Relaxed structures from a DFT study of C on As's site in AlAs (F-43m)

They can include metastable forms and reference structures, such as a clean host or a free molecule. Learned potentials proposed many of the starting structures, and made any amorphous part.

A periodic cell (Al128As127C, charge -1), relaxed in HSE06:
256
Lattice="-11.3653 11.3653 11.3653 11.3653 -11.3653 11.3653 11.3653 11.3653 -11.3653" pbc="T T T"
Al 11.622 8.781 -8.781
Al 8.559 11.367 -8.522
As 12.767 7.185 -7.185
As 10.026 9.926 -7.185
As 7.117 7.112 -7.112
As 7.111 12.782 -7.107
Al 5.695 5.69 -5.69
Al 11.381 5.739 -5.739
Al 8.58 8.539 -5.739
Al 5.69 11.368 -5.685
As 7.106 4.265 -4.265
As 12.78 4.291 -4.291
As 4.265 7.1 -4.264
As 9.953 7.112 -4.276
As 7.132 9.939 -4.291
As 4.264 12.789 -4.26
Al 11.367 2.859 -2.859
Al 8.531 5.69 -2.854
Al 5.7 8.526 -2.859
Al 11.372 8.531 -2.853
Al 5.683 2.842 -2.842
Al 17.06 2.833 -2.834
Al 2.843 5.675 -2.839
Al 14.209 5.684 -2.849
Al 2.842 11.367 -2.841
Al 8.525 11.368 -2.849
Al 5.674 14.219 -2.834
Al 2.825 17.104 -2.785
As 7.094 1.417 -1.417
As 12.783 1.43 -1.43
As 18.482 1.412 -1.412
As 4.258 4.253 -1.417
As 9.941 4.264 -1.424
As 15.63 4.26 -1.423
As 1.42 7.1 -1.42
As 7.105 7.1 -1.424
As 12.786 7.104 -1.423
As 4.271 9.942 -1.43
As 9.945 9.945 -1.423
As 1.42 12.788 -1.42
As 7.101 12.789 -1.423
As 4.253 15.641 -1.412
As 1.401 1.338 -1.339
As 1.439 18.55 -1.339
Al 5.647 0.002 -0.002
Al 11.364 0.004 -0.004
Al 17.059 -0.008 0.008
Al 2.843 2.805 -0.002
Al 8.516 2.839 -0.003
Al 14.208 2.841 -0.001
Al 0.007 5.671 0.008
Al 5.68 5.675 -0.003
Al 11.364 5.683 -0.002
Al 2.845 8.523 -0.004
Al 8.524 8.523 -0.002
Al 5.682 11.367 -0.001
Al 2.833 14.218 0.008
Al 0.257 -0.258 0.257
C 1.42 -1.421 1.421
As 7.084 -1.421 1.421
As 12.785 -1.421 1.421
As 18.487 -1.421 1.421
As -1.339 1.338 1.402
As 4.18 1.338 1.439
As 9.941 1.42 1.42
As 15.629 1.42 1.421
As 1.42 4.243 1.421
As 7.073 4.232 1.426
As 12.785 4.262 1.421
As -1.421 7.1 1.421
As 4.261 7.1 1.42
As 9.935 7.094 1.423
As 1.42 9.944 1.421
As 7.103 9.944 1.421
As -1.421 12.788 1.42
As 4.261 12.788 1.421
As 1.42 15.646 1.421
As -1.339 18.55 1.439
Al 2.584 -0.258 2.584
Al 5.647 -2.844 2.844
Al 11.364 -2.845 2.845
Al 17.059 -2.834 2.834
Al 8.512 -0.008 2.834
Al 14.207 0.004 2.845
Al -0.003 2.805 2.844
Al 5.625 2.784 2.825
Al 11.362 2.841 2.842
Al 17.055 2.839 2.844
Al -2.84 5.675 2.844
Al 2.833 5.671 2.834
Al 8.505 5.664 2.839
Al 14.207 5.683 2.844
Al -0.005 8.523 2.845
Al 5.682 8.521 2.842
Al 11.361 8.52 2.842
Al -2.841 11.367 2.842
Al 2.845 11.366 2.845
Al 8.524 11.366 2.844
Al 0.007 14.218 2.834
Al 5.68 14.214 2.844
Al -2.785 17.104 2.825
Al 2.843 17.083 2.844
As 4.18 -1.402 4.18
As 1.439 1.338 4.18
As 7.094 -4.258 4.258
As 12.783 -4.272 4.271
As 9.941 -1.421 4.261
As 15.629 -1.421 4.261
As 7.088 1.412 4.253
As 12.788 1.43 4.271
As 4.252 4.247 4.253
As -1.417 4.253 4.258
As 9.94 4.26 4.265
As 15.629 4.264 4.266
As -4.265 7.1 4.266
As 1.42 7.1 4.261
As 7.101 7.099 4.265
As 12.785 7.104 4.265
As -1.431 9.942 4.271
As 4.271 9.947 4.271
As 9.945 9.944 4.265
As -4.26 12.789 4.265
As 1.42 12.788 4.261
As 7.105 12.788 4.266
As -1.412 15.641 4.253
As 4.257 15.636 4.258
Al 2.843 -2.844 5.647
Al -0.003 0.002 5.647
Al 5.625 -0.016 5.626
Al 2.825 2.784 5.626
Al 5.683 -5.684 5.683
Al 11.367 -5.701 5.701
Al 8.516 -2.844 5.681
Al 14.208 -2.843 5.682
Al 11.362 0.001 5.682
Al -2.843 2.842 5.683
Al 8.511 2.833 5.675
Al 14.204 2.859 5.701
Al -5.691 5.69 5.695
Al -0.003 5.675 5.68
Al 5.674 5.67 5.675
Al 11.362 5.685 5.69
Al -2.86 8.526 5.701
Al 2.842 8.521 5.682
Al 8.526 8.521 5.69
Al -5.685 11.368 5.69
Al -0.002 11.367 5.682
Al 5.7 11.363 5.701
Al -2.834 14.219 5.675
Al 2.843 14.214 5.681
As 7.106 -7.106 7.106
As 12.78 -7.133 7.133
As 4.258 -4.258 7.095
As 9.941 -4.266 7.105
As 1.42 -1.421 7.084
As 7.073 -1.416 7.074
As 12.785 -1.421 7.103
As -1.417 1.416 7.095
As 4.252 1.411 7.089
As 9.94 1.423 7.101
As 1.425 4.232 7.074
As -4.266 4.265 7.106
As 7.1 4.259 7.1
As 12.791 4.291 7.133
As -7.113 7.112 7.118
As -1.425 7.1 7.105
As 4.264 7.099 7.101
As 9.948 7.107 7.112
As -4.292 9.939 7.133
As 1.42 9.944 7.103
As 7.132 9.95 7.133
As -7.108 12.782 7.112
As -1.424 12.789 7.101
As 4.265 12.788 7.105
Al 8.531 -5.695 8.532
Al 5.68 -2.844 8.516
Al 11.364 -2.844 8.524
Al 2.833 -0.008 8.512
Al 8.505 -0.002 8.506
Al -0.003 2.839 8.516
Al 5.674 2.833 8.511
Al 11.362 2.849 8.526
Al -2.854 5.69 8.532
Al 2.839 5.664 8.506
Al 8.523 5.682 8.523
Al -0.003 8.523 8.524
Al 5.69 8.521 8.526
Al -2.85 11.368 8.526
Al 2.843 11.366 8.524
Al 11.381 -8.581 8.581
Al -5.74 8.54 8.581
Al 11.362 8.521 8.559
Al 8.58 11.349 8.581
Al -8.522 11.367 8.56
As 7.105 -4.266 9.942
As 4.261 -1.421 9.942
As 9.935 -1.419 9.935
As 1.42 1.42 9.942
As 7.101 1.423 9.941
As -1.425 4.264 9.942
As 4.264 4.26 9.941
As 9.948 4.27 9.949
As 1.422 7.094 9.935
As 7.111 7.107 9.948
As -1.424 9.945 9.945
As 4.264 9.944 9.945
As 9.953 -7.118 9.954
As -4.277 7.112 9.954
As -7.186 9.926 10.027
As 10.026 9.963 10.027
Al 8.58 -8.581 11.381
Al 5.7 -5.701 11.367
Al 2.845 -2.845 11.364
Al 8.524 -2.844 11.364
Al -0.005 0.004 11.364
Al 5.682 0.001 11.363
Al 11.361 0.001 11.361
Al 2.842 2.841 11.363
Al 8.525 2.849 11.363
Al -2.86 2.859 11.367
Al -5.74 5.739 11.381
Al -0.003 5.683 11.364
Al 5.69 5.685 11.363
Al 11.362 5.718 11.363
Al -2.854 8.531 11.373
Al 2.842 8.52 11.361
Al 8.559 8.521 11.363
Al -8.782 8.781 11.622
As 7.132 -7.133 12.781
As 4.271 -4.272 12.784
As 1.42 -1.421 12.786
As 7.103 -1.421 12.786
As -1.431 1.43 12.784
As 4.271 1.43 12.788
As -4.292 4.291 12.781
As 1.42 4.262 12.786
As 7.132 4.291 12.791
As -1.424 7.104 12.786
As 4.264 7.104 12.786
As -7.186 7.185 12.767
Al 5.682 -2.843 14.209
Al 2.845 0.004 14.207
Al -0.002 2.841 14.209
Al 5.7 2.859 14.205
Al -2.85 5.685 14.209
Al 2.843 5.683 14.208
As 4.261 -1.421 15.63
As 1.42 1.42 15.63
As -1.424 4.26 15.631
As 4.265 4.264 15.63
Al 2.833 -2.834 17.06
Al 0.007 -0.008 17.059
Al -2.834 2.833 17.06
Al 2.843 2.839 17.056
As 1.42 -1.421 18.488
As -1.412 1.412 18.483

A periodic cell (Al128As127C, charge -1), relaxed in DD-r2SCAN (12.1% exact exchange):
256
Lattice="-11.3351 11.3351 11.3351 11.3351 -11.3351 11.3351 11.3351 11.3351 -11.3351" pbc="T T T"
Al 11.589 8.756 -8.756
Al 8.535 11.337 -8.499
As 12.734 7.164 -7.164
As 9.997 9.9 -7.164
As 7.098 7.093 -7.093
As 7.092 12.748 -7.088
Al 5.679 5.675 -5.675
Al 11.35 5.723 -5.723
Al 8.556 8.517 -5.723
Al 5.675 11.337 -5.669
As 7.087 4.254 -4.253
As 12.746 4.279 -4.279
As 4.254 7.082 -4.252
As 9.926 7.093 -4.264
As 7.112 9.913 -4.279
As 4.253 12.755 -4.248
Al 11.336 2.851 -2.851
Al 5.684 8.503 -2.851
Al 5.668 2.835 -2.834
Al 17.014 2.826 -2.826
Al 2.836 5.66 -2.831
Al 8.508 5.675 -2.846
Al 14.171 5.669 -2.841
Al 11.342 8.509 -2.845
Al 2.834 11.337 -2.833
Al 8.503 11.337 -2.841
Al 5.659 14.181 -2.826
Al 2.817 17.058 -2.778
As 7.076 1.413 -1.413
As 12.749 1.426 -1.426
As 18.433 1.408 -1.408
As 4.246 4.242 -1.413
As 15.589 4.248 -1.419
As 9.915 4.253 -1.42
As 1.416 7.082 -1.416
As 7.086 7.082 -1.42
As 12.752 7.085 -1.419
As 4.259 9.916 -1.426
As 9.918 9.918 -1.419
As 1.416 12.754 -1.416
As 7.082 12.755 -1.419
As 4.241 15.6 -1.408
As 1.399 1.337 -1.337
As 1.434 18.499 -1.337
Al 5.632 0.002 -0.002
Al 11.334 0.004 -0.004
Al 17.013 -0.008 0.008
Al 2.835 2.799 -0.002
Al 8.493 2.832 -0.002
Al 14.171 2.833 -0.001
Al 0.007 5.656 0.008
Al 5.665 5.66 -0.002
Al 11.333 5.668 -0.002
Al 2.837 8.5 -0.004
Al 8.501 8.5 -0.002
Al 5.667 11.337 -0.001
Al 2.826 14.18 0.008
Al 0.254 -0.255 0.255
C 1.416 -1.417 1.417
As 7.066 -1.417 1.417
As 12.751 -1.417 1.417
As 18.437 -1.417 1.417
As -1.338 1.337 1.399
As 4.17 1.337 1.435
As 9.915 1.416 1.417
As 15.588 1.416 1.417
As 1.416 4.233 1.417
As 7.055 4.222 1.422
As 12.751 4.251 1.417
As -1.417 7.082 1.417
As 4.25 7.082 1.417
As 9.908 7.075 1.419
As 1.416 9.918 1.417
As 7.084 9.918 1.417
As -1.417 12.754 1.417
As 4.25 12.754 1.417
As 1.416 15.603 1.417
As -1.338 18.499 1.435
Al 2.579 -0.255 2.579
Al 5.632 -2.836 2.836
Al 11.334 -2.838 2.838
Al 17.013 -2.827 2.827
Al 8.49 -0.008 2.827
Al 14.169 0.004 2.838
Al -0.003 2.799 2.836
Al 5.611 2.778 2.818
Al 11.332 2.833 2.835
Al 17.01 2.832 2.837
Al 8.483 5.65 2.832
Al -2.832 5.66 2.837
Al 2.826 5.656 2.827
Al 14.169 5.668 2.836
Al -0.004 8.5 2.838
Al 5.667 8.499 2.835
Al 11.331 8.497 2.835
Al -2.834 11.337 2.835
Al 2.837 11.336 2.838
Al 8.501 11.336 2.836
Al 0.007 14.18 2.827
Al 5.665 14.176 2.837
Al 2.835 17.037 2.836
Al -2.779 17.058 2.818
As 7.076 -4.247 4.247
As 4.17 -1.399 4.171
As 1.434 1.337 4.171
As 7.07 1.408 4.242
As -1.414 4.242 4.247
As 4.241 4.237 4.242
As -1.409 15.6 4.242
As 4.246 15.594 4.247
As 12.749 -4.26 4.26
As 9.915 -1.417 4.251
As 15.588 -1.417 4.251
As 12.754 1.426 4.26
As 9.914 4.248 4.254
As 15.588 4.253 4.255
As -4.253 7.082 4.255
As 1.416 7.082 4.251
As 7.082 7.081 4.254
As 12.751 7.085 4.253
As -1.427 9.916 4.26
As 4.259 9.92 4.26
As 9.918 9.918 4.253
As -4.249 12.755 4.254
As 1.416 12.754 4.251
As 7.086 12.754 4.255
Al 2.835 -2.836 5.633
Al -0.003 0.002 5.633
Al 5.611 -0.016 5.612
Al 2.817 2.778 5.612
Al 5.668 -5.669 5.669
Al 11.336 -5.685 5.685
Al 8.493 -2.836 5.666
Al 14.171 -2.835 5.668
Al 11.332 0.001 5.668
Al -2.835 2.835 5.669
Al 8.488 2.826 5.66
Al 14.166 2.851 5.685
Al -5.676 5.675 5.68
Al -0.003 5.66 5.666
Al 5.659 5.655 5.66
Al 11.332 5.669 5.675
Al -2.852 8.503 5.685
Al 2.834 8.499 5.668
Al 8.503 8.499 5.675
Al -5.67 11.337 5.675
Al -0.002 11.337 5.668
Al 5.684 11.333 5.685
Al -2.827 14.181 5.66
Al 2.836 14.176 5.666
As 7.087 -7.088 7.088
As 12.746 -7.113 7.113
As 9.915 -4.254 7.087
As 4.246 -4.247 7.076
As 1.416 -1.417 7.067
As 7.055 -1.412 7.056
As 12.751 -1.417 7.085
As -1.414 1.413 7.077
As 4.241 1.408 7.071
As 9.914 1.419 7.083
As 1.421 4.222 7.056
As 7.081 4.247 7.082
As -4.254 4.254 7.088
As 12.756 4.279 7.113
As -7.094 7.093 7.099
As -1.421 7.082 7.087
As 4.253 7.081 7.083
As 9.921 7.088 7.093
As -4.28 9.913 7.113
As 1.416 9.918 7.085
As 7.112 9.923 7.113
As -7.089 12.748 7.093
As -1.42 12.755 7.083
As 4.254 12.755 7.087
Al 8.508 -5.68 8.509
Al 5.665 -2.836 8.494
Al 11.333 -2.836 8.502
Al 2.826 -0.008 8.49
Al 8.483 -0.002 8.484
Al -0.003 2.832 8.494
Al 5.659 2.826 8.489
Al 11.332 2.841 8.504
Al 2.831 5.65 8.484
Al -2.847 5.675 8.509
Al 8.5 5.667 8.501
Al -0.003 8.5 8.502
Al 5.675 8.499 8.504
Al 11.332 8.499 8.536
Al -8.5 11.337 8.536
Al -2.842 11.337 8.504
Al 2.836 11.336 8.502
Al 11.35 -8.557 8.557
Al -5.724 8.517 8.557
Al 8.556 11.319 8.557
As 9.926 -7.098 9.927
As 7.086 -4.254 9.916
As 4.25 -1.417 9.916
As 9.908 -1.415 9.909
As 1.416 1.416 9.916
As 7.082 1.419 9.915
As 4.253 4.248 9.915
As -1.421 4.253 9.916
As 9.921 4.259 9.922
As -4.265 7.093 9.927
As 1.418 7.075 9.909
As 7.092 7.088 9.922
As -1.42 9.918 9.919
As 4.253 9.918 9.919
As -7.165 9.9 9.998
As 9.997 9.936 9.998
Al 5.684 -5.685 11.337
Al 2.837 -2.838 11.335
Al 8.501 -2.836 11.334
Al -0.004 0.004 11.335
Al 5.667 0.001 11.333
Al 11.331 0.001 11.331
Al 2.834 2.833 11.333
Al 8.503 2.841 11.333
Al -2.852 2.851 11.337
Al -0.003 5.668 11.334
Al 5.675 5.669 11.333
Al 11.332 5.702 11.333
Al -2.846 8.509 11.343
Al 2.834 8.497 11.331
Al 8.535 8.499 11.333
Al 8.556 -8.557 11.351
Al -5.724 5.723 11.351
Al -8.756 8.756 11.59
As 7.112 -7.113 12.747
As -4.28 4.279 12.747
As -7.165 7.164 12.734
As 4.259 -4.26 12.75
As 1.416 -1.417 12.752
As 7.084 -1.417 12.752
As -1.427 1.426 12.75
As 4.259 1.426 12.754
As 1.416 4.251 12.752
As 7.112 4.279 12.757
As -1.42 7.085 12.752
As 4.253 7.085 12.752
Al 5.667 -2.835 14.171
Al 2.837 0.004 14.17
Al -0.002 2.833 14.171
Al 5.684 2.851 14.167
Al -2.842 5.67 14.172
Al 2.836 5.668 14.17
As 4.25 -1.417 15.589
As 1.416 1.416 15.589
As -1.42 4.248 15.59
As 4.254 4.253 15.589
Al 2.826 -2.827 17.014
Al 0.007 -0.007 17.014
Al -2.827 2.826 17.015
Al 2.836 2.832 17.01
As 1.416 -1.417 18.437
As -1.409 1.408 18.434

A periodic cell (Al128As127C, charge -1), relaxed in r2SCAN:
256
Lattice="-11.3575 11.3575 11.3575 11.3575 -11.3575 11.3575 11.3575 11.3575 -11.3575" pbc="T T T"
Al 11.612 8.773 -8.773
Al 8.552 11.36 -8.516
As 12.759 7.178 -7.178
As 10.017 9.92 -7.178
As 7.112 7.107 -7.107
As 7.106 12.773 -7.102
Al 5.691 5.686 -5.686
Al 11.373 5.734 -5.734
Al 8.573 8.534 -5.734
Al 5.686 11.36 -5.681
As 7.101 4.262 -4.262
As 12.772 4.288 -4.287
As 4.262 7.096 -4.261
As 9.946 7.107 -4.273
As 7.127 9.933 -4.287
As 4.261 12.781 -4.257
Al 11.359 2.857 -2.857
Al 8.525 5.686 -2.851
Al 5.696 8.52 -2.857
Al 11.364 8.525 -2.85
Al 5.679 2.84 -2.84
Al 17.048 2.831 -2.831
Al 2.841 5.671 -2.837
Al 14.199 5.681 -2.847
Al 2.84 11.36 -2.839
Al 8.52 11.36 -2.847
Al 5.67 14.209 -2.831
Al 2.823 17.092 -2.783
As 7.09 1.416 -1.416
As 12.774 1.429 -1.429
As 18.469 1.411 -1.41
As 4.255 4.251 -1.416
As 9.935 4.261 -1.423
As 15.62 4.257 -1.422
As 1.419 7.096 -1.419
As 7.1 7.096 -1.423
As 12.777 7.099 -1.422
As 4.268 9.936 -1.429
As 9.938 9.938 -1.422
As 1.419 12.78 -1.419
As 7.096 12.781 -1.422
As 4.25 15.631 -1.41
As 1.401 1.339 -1.339
As 1.437 18.536 -1.339
Al 5.643 0.002 -0.002
Al 11.356 0.004 -0.004
Al 17.047 -0.008 0.008
Al 2.841 2.805 -0.002
Al 8.51 2.837 -0.002
Al 14.199 2.839 -0.001
Al 0.007 5.667 0.008
Al 5.676 5.671 -0.002
Al 11.356 5.679 -0.002
Al 2.843 8.517 -0.004
Al 8.518 8.517 -0.002
Al 5.678 11.36 -0.001
Al 2.831 14.208 0.008
Al 0.255 -0.255 0.256
C 1.419 -1.42 1.42
As 7.08 -1.42 1.42
As 12.777 -1.42 1.42
As 18.473 -1.42 1.42
As -1.34 1.339 1.402
As 4.178 1.339 1.438
As 9.935 1.419 1.42
As 15.618 1.419 1.42
As 1.419 4.241 1.42
As 7.069 4.23 1.425
As 12.777 4.259 1.42
As -1.42 7.096 1.42
As 4.258 7.096 1.42
As 9.928 7.089 1.422
As 1.419 9.938 1.42
As 7.098 9.938 1.42
As -1.42 12.78 1.42
As 4.258 12.78 1.42
As 1.419 15.634 1.42
As -1.34 18.536 1.438
Al 2.584 -0.255 2.585
Al 5.644 -2.842 2.842
Al 11.356 -2.843 2.844
Al 17.047 -2.832 2.832
Al 8.506 -0.008 2.832
Al 14.197 0.004 2.844
Al -0.003 2.805 2.842
Al 5.622 2.783 2.824
Al 11.355 2.839 2.841
Al 17.043 2.837 2.842
Al -2.838 5.671 2.842
Al 2.831 5.667 2.832
Al 8.5 5.661 2.838
Al 14.197 5.679 2.842
Al -0.005 8.517 2.844
Al 5.678 8.516 2.841
Al 11.353 8.514 2.841
Al -2.84 11.36 2.841
Al 2.843 11.358 2.844
Al 8.518 11.358 2.842
Al 0.007 14.208 2.832
Al 5.676 14.204 2.842
Al -2.784 17.092 2.824
Al 2.841 17.071 2.842
As 4.178 -1.402 4.179
As 1.437 1.339 4.179
As 7.09 -4.255 4.256
As 12.774 -4.268 4.269
As 9.935 -1.42 4.259
As 15.619 -1.42 4.259
As 7.084 1.411 4.25
As 12.779 1.429 4.269
As 4.25 4.245 4.25
As -1.417 4.251 4.256
As 9.934 4.257 4.262
As 15.619 4.261 4.263
As -4.262 7.096 4.263
As 1.419 7.096 4.259
As 7.096 7.095 4.262
As 12.776 7.099 4.262
As -1.43 9.936 4.269
As 4.268 9.94 4.269
As 9.938 9.937 4.262
As -4.257 12.781 4.262
As 1.419 12.78 4.259
As 7.1 12.78 4.263
As -1.411 15.631 4.25
As 4.255 15.625 4.256
Al 2.841 -2.842 5.644
Al -0.003 0.002 5.644
Al 5.622 -0.016 5.623
Al 2.823 2.783 5.623
Al 5.679 -5.68 5.68
Al 11.359 -5.696 5.697
Al 8.51 -2.842 5.677
Al 14.199 -2.841 5.679
Al 11.355 0.001 5.679
Al -2.841 2.84 5.68
Al 8.505 2.831 5.671
Al 14.194 2.857 5.697
Al -5.687 5.686 5.692
Al -0.003 5.671 5.677
Al 5.67 5.666 5.671
Al 11.354 5.681 5.687
Al -2.858 8.52 5.697
Al 2.84 8.516 5.679
Al 8.52 8.515 5.687
Al -5.681 11.36 5.687
Al -0.002 11.36 5.679
Al 5.696 11.355 5.697
Al -2.832 14.209 5.671
Al 2.841 14.204 5.677
As 7.101 -7.102 7.102
As 12.772 -7.127 7.127
As 4.255 -4.255 7.09
As 9.935 -4.263 7.101
As 1.419 -1.42 7.081
As 7.069 -1.415 7.07
As 12.777 -1.42 7.099
As -1.416 1.416 7.091
As 4.25 1.411 7.085
As 9.934 1.422 7.097
As 1.424 4.23 7.07
As -4.263 4.262 7.102
As 7.095 4.256 7.096
As 12.782 4.288 7.127
As -7.108 7.107 7.113
As -1.424 7.096 7.101
As 4.261 7.095 7.097
As 9.941 7.102 7.107
As -4.288 9.933 7.127
As 1.419 9.938 7.099
As 7.127 9.943 7.127
As -7.103 12.773 7.107
As -1.423 12.781 7.097
As 4.262 12.78 7.101
Al 8.525 -5.691 8.526
Al 5.676 -2.842 8.511
Al 11.356 -2.842 8.519
Al 2.831 -0.008 8.507
Al 8.5 -0.002 8.501
Al -0.003 2.837 8.511
Al 5.67 2.831 8.506
Al 11.354 2.847 8.52
Al -2.852 5.686 8.526
Al 2.837 5.661 8.501
Al 8.517 5.678 8.517
Al -0.003 8.517 8.519
Al 5.686 8.515 8.52
Al -2.848 11.36 8.521
Al 2.841 11.359 8.519
Al 11.373 -8.574 8.574
Al -5.735 8.534 8.574
Al 11.355 8.516 8.553
Al 8.573 11.342 8.574
Al -8.516 11.36 8.553
As 9.946 -7.113 9.947
As 7.1 -4.263 9.936
As 4.258 -1.42 9.936
As 9.928 -1.418 9.929
As 1.419 1.419 9.936
As 7.096 1.422 9.934
As -1.424 4.261 9.936
As 4.261 4.257 9.934
As 9.941 4.267 9.942
As -4.274 7.107 9.947
As 1.421 7.089 9.929
As 7.106 7.102 9.942
As -1.423 9.938 9.939
As 4.261 9.937 9.938
As -7.179 9.92 10.018
As 10.017 9.956 10.018
Al 8.573 -8.574 11.374
Al 5.696 -5.696 11.36
Al 2.843 -2.843 11.357
Al 8.518 -2.842 11.357
Al -0.004 0.004 11.357
Al 5.678 0.001 11.355
Al 11.353 0.001 11.354
Al 2.84 2.839 11.355
Al 8.52 2.847 11.355
Al -2.858 2.857 11.36
Al -5.735 5.734 11.373
Al -0.003 5.679 11.357
Al 5.686 5.681 11.355
Al 11.355 5.713 11.355
Al -2.851 8.525 11.365
Al 2.84 8.514 11.354
Al 8.552 8.516 11.355
Al -8.774 8.773 11.613
As 7.127 -7.127 12.773
As 4.268 -4.268 12.775
As 1.419 -1.42 12.778
As 7.098 -1.42 12.777
As -1.429 1.429 12.775
As 4.268 1.429 12.78
As -4.288 4.288 12.773
As 1.419 4.259 12.777
As 7.127 4.288 12.782
As -1.423 7.099 12.778
As 4.261 7.099 12.777
As -7.179 7.178 12.76
Al 5.678 -2.841 14.2
Al 2.843 0.004 14.198
Al -0.002 2.839 14.199
Al 5.696 2.857 14.195
Al -2.847 5.681 14.2
Al 2.841 5.679 14.198
As 4.258 -1.42 15.619
As 1.419 1.419 15.619
As -1.423 4.257 15.62
As 4.262 4.261 15.619
Al 2.831 -2.832 17.048
Al 0.007 -0.008 17.048
Al -2.832 2.831 17.049
Al 2.841 2.837 17.044
As 1.419 -1.42 18.474
As -1.411 1.411 18.47
